Relaxed crystal structures

CaNiRh2B2 (Cmmm), relaxed in r2SCAN:
{"group": "Cmmm", "cell": {"a": 5.519, "b": 8.997, "c": 2.967}, "sites": [["Ca", "2a", 0, 0, 0], ["Rh", "4f", 0.25, 0.25, 0.5], ["Ni", "2c", 0.5, 0, 0.5], ["B", "4i", 0, 0.3424, 0]]}

Ca2Rh3B (R-3m), relaxed in r2SCAN:
{"group": "R-3m", "cell": {"a": 5.402, "c": 11.115}, "sites": [["Ca", "6c", 0, 0, 0.3728], ["Rh", "9d", 0.5, 0, 0.5], ["B", "3a", 0, 0, 0]]}

Ca2Rh3As (R-3m), relaxed in r2SCAN:
{"group": "R-3m", "cell": {"a": 5.522, "c": 11.924}, "sites": [["Ca", "6c", 0, 0, 0.3726], ["Rh", "9d", 0.5, 0, 0.5], ["As", "3a", 0, 0, 0]]}

Ca2Rh3Be (P63/mmc), relaxed in r2SCAN:
{"group": "P6_3/mmc", "cell": {"a": 5.42, "c": 7.849}, "sites": [["Ca", "4f", "1/3", "2/3", 0.5631], ["Rh", "6h", 0.1647, 0.3294, 0.25], ["Be", "2a", 0, 0, 0]]}

CaRh2IrB2 (Cmmm), relaxed in r2SCAN:
{"group": "Cmmm", "cell": {"a": 5.586, "b": 9.65, "c": 5.829}, "sites": [["Ca", "4k", 0, 0, 0.2511], ["Rh", "4e", 0.25, 0.25, 0], ["Rh", "2b", 0.5, 0, 0], ["Ir", "4f", 0.25, 0.25, 0.5], ["Rh", "2c", 0.5, 0, 0.5], ["B", "8n", 0, 0.333, 0.2509]]}

Ca2Rh6B3 (P-6m2), relaxed in r2SCAN:
{"group": "P-6m2", "cell": {"a": 5.474, "c": 5.834}, "sites": [["Ca", "1a", 0, 0, 0], ["Ca", "1b", 0, 0, 0.5], ["Rh", "6n", 0.5007, 0.4993, 0.2491], ["B", "1c", "1/3", "2/3", 0], ["B", "1d", "1/3", "2/3", 0.5], ["B", "1e", "2/3", "1/3", 0]]}

Ca2Rh6B3 (Pmm2), relaxed in r2SCAN:
{"group": "Pmm2", "cell": {"a": 2.918, "b": 5.457, "c": 9.459}, "sites": [["Ca", "1a", 0, 0, 0], ["Ca", "1b", 0, 0.5, 0.4963], ["Rh", "2h", 0.5, 0.2559, 0.2474], ["Rh", "2h", 0.5, 0.2535, 0.7508], ["Rh", "1d", 0.5, 0.5, 0.0102], ["Rh", "1c", 0.5, 0, 0.4988], ["B", "1a", 0, 0, 0.3133], ["B", "1a", 0, 0, 0.6661], ["B", "1b", 0, 0.5, 0.8575]]}

CaOsRh2B2 (Cmmm), relaxed in r2SCAN:
{"group": "Cmmm", "cell": {"a": 5.564, "b": 9.632, "c": 5.879}, "sites": [["Ca", "4k", 0, 0, 0.2509], ["Rh", "4e", 0.25, 0.25, 0], ["Rh", "2b", 0.5, 0, 0], ["Os", "4f", 0.25, 0.25, 0.5], ["Rh", "2c", 0.5, 0, 0.5], ["B", "8n", 0, 0.3307, 0.2507]]}

CaRuRh2B2 (Cmmm), relaxed in PBEsol:
{"group": "Cmmm", "cell": {"a": 5.548, "b": 9.533, "c": 5.818}, "sites": [["Ca", "4k", 0, 0, 0.2511], ["Rh", "4e", 0.25, 0.25, 0], ["Rh", "2b", 0.5, 0, 0], ["Ru", "4f", 0.25, 0.25, 0.5], ["Rh", "2c", 0.5, 0, 0.5], ["B", "8n", 0, 0.3304, 0.2515]]}
